Relaxed point defects in CaGe2O5 (Pbam)

Each is one defect in a periodic cell, named by the atoms that it adds and removes. Nearby atoms may have rearranged, and its site needn't be the most stable one. Unless it was free, the lattice is the bulk crystal's, which may come from another functional.

Ge in place of one Ca atom (Ca15Ge33O80, charge +1, atomic moments summing to 0.9 μB), loosely relaxed in r2SCAN:
128
Lattice="0 0 11.4447 -7.3145 -8.2941 5.7224 7.3145 -8.2941 5.7224" pbc="T T T"
O 0.8 -1.666 1.467
Ge 0.799 -2.902 2.847
O 2.518 -3.534 2.858
O -0.012 -4.116 4.046
O 2.868 -5.867 4.226
O 0.813 -1.695 4.235
O -4.537 -5.826 4.304
Ge -3.628 -4.133 4.287
O 1.191 -7.841 5.721
O -6.207 -7.669 5.721
Ca -2.596 -6.916 5.721
Ca 4.582 -6.926 5.72
Ca 0.994 -5.517 5.72
O -2.516 -4.603 5.721
O 2.497 -3.683 5.721
Ca -0.959 -2.756 5.722
Ge 0.035 -8.301 7.137
Ge 7.262 -8.259 7.134
O -4.535 -5.826 7.137
O 0.803 -10.027 7.21
O -0.731 -6.565 7.199
O 2.868 -5.868 7.215
Ge -3.628 -4.133 7.154
O 0.813 -1.695 7.208
O 3.633 -8.323 7.398
O -3.638 -8.229 7.38
O -0.01 -4.116 7.397
O 2.541 -11.837 8.581
Ge 0.814 -11.253 8.59
Ge -2.862 -9.497 8.587
Ge 4.446 -9.51 8.587
O -1.141 -8.878 8.574
O 6.18 -8.949 8.605
O 1.148 -7.727 8.606
O -6.216 -7.64 8.562
Ge -4.485 -7.088 8.573
Ge 2.866 -7.085 8.592
Ge -0.772 -5.355 8.584
O -2.534 -4.806 8.561
O 2.518 -3.535 8.584
Ge 0.8 -2.901 8.596
O 0.175 -12.624 9.845
O -3.692 -8.302 9.766
O 3.66 -8.299 9.789
O 0.003 -4.129 9.781
O -4.463 -5.863 9.932
Ge -3.657 -12.437 10.029
O -2.853 -10.719 9.964
O 4.418 -10.724 9.988
O 0.725 -10.073 9.976
Ge -0.022 -8.307 10.032
O -0.777 -6.571 9.966
O 2.891 -5.86 9.965
Ge -3.653 -4.157 10.036
O 0.801 -1.666 9.977
Ge 1.334 -13.717 11.443
O -2.51 -12.908 11.444
O 2.44 -12.045 11.443
Ca -0.962 -11.136 11.444
Ca -4.636 -9.675 11.444
Ca 2.655 -9.666 11.443
O -1.176 -8.775 11.443
O 6.157 -8.76 11.444
O 1.147 -7.864 11.443
O -6.153 -7.817 11.444
Ca -2.681 -6.934 11.444
Ca 4.645 -6.903 11.443
Ca 0.998 -5.53 11.442
O -2.501 -4.631 11.443
O 2.498 -3.67 11.444
Ca -0.972 -2.769 11.445
Ge -3.657 -12.437 12.858
O -2.852 -10.72 12.925
O 4.418 -10.724 12.9
O 0.725 -10.073 12.909
Ge -0.022 -8.308 12.854
O -0.776 -6.571 12.92
O 2.892 -5.86 12.922
Ge -3.653 -4.159 12.851
O -0.986 -14.953 12.977
O 0.175 -12.625 13.041
O -4.462 -5.864 12.953
O -3.691 -8.303 13.12
O 3.661 -8.299 13.098
O 0.005 -4.131 13.106
Ge -0.806 -13.703 14.269
O -2.503 -13.002 14.299
O 2.541 -11.837 14.304
Ge 0.814 -11.252 14.295
Ge -2.862 -9.497 14.301
Ge 4.447 -9.511 14.301
O 6.181 -8.95 14.283
O -1.14 -8.879 14.312
O 1.148 -7.728 14.281
O -6.216 -7.639 14.325
Ge -4.485 -7.088 14.313
Ge 2.866 -7.086 14.294
Ge -0.771 -5.356 14.302
O -2.533 -4.807 14.326
O -0.053 -12.42 15.433
O 3.632 -8.324 15.489
O -3.638 -8.23 15.507
O -0.778 -14.86 15.699
O 4.462 -10.75 15.669
O -2.901 -10.682 15.697
O 0.803 -10.029 15.677
O -0.73 -6.566 15.687
Ge -0.003 -16.583 15.76
Ge -3.655 -12.423 15.754
Ge 0.035 -8.303 15.75
Ge 7.263 -8.258 15.753
Ca 0.949 -13.808 17.164
O -2.491 -12.879 17.166
O 2.495 -11.998 17.166
Ca -0.992 -11.047 17.166
Ca 2.68 -9.692 17.166
Ca -4.645 -9.637 17.166
O 6.152 -8.775 17.166
O -1.13 -8.749 17.166
Ge -0.003 -16.583 18.573
O -0.778 -14.86 18.632
Ge -3.654 -12.424 18.579
O -2.9 -10.682 18.636
O 4.464 -10.751 18.664
O -0.052 -12.421 18.897
O -2.502 -13.001 20.034
Ge -0.804 -13.702 20.062
O -0.987 -14.954 21.352
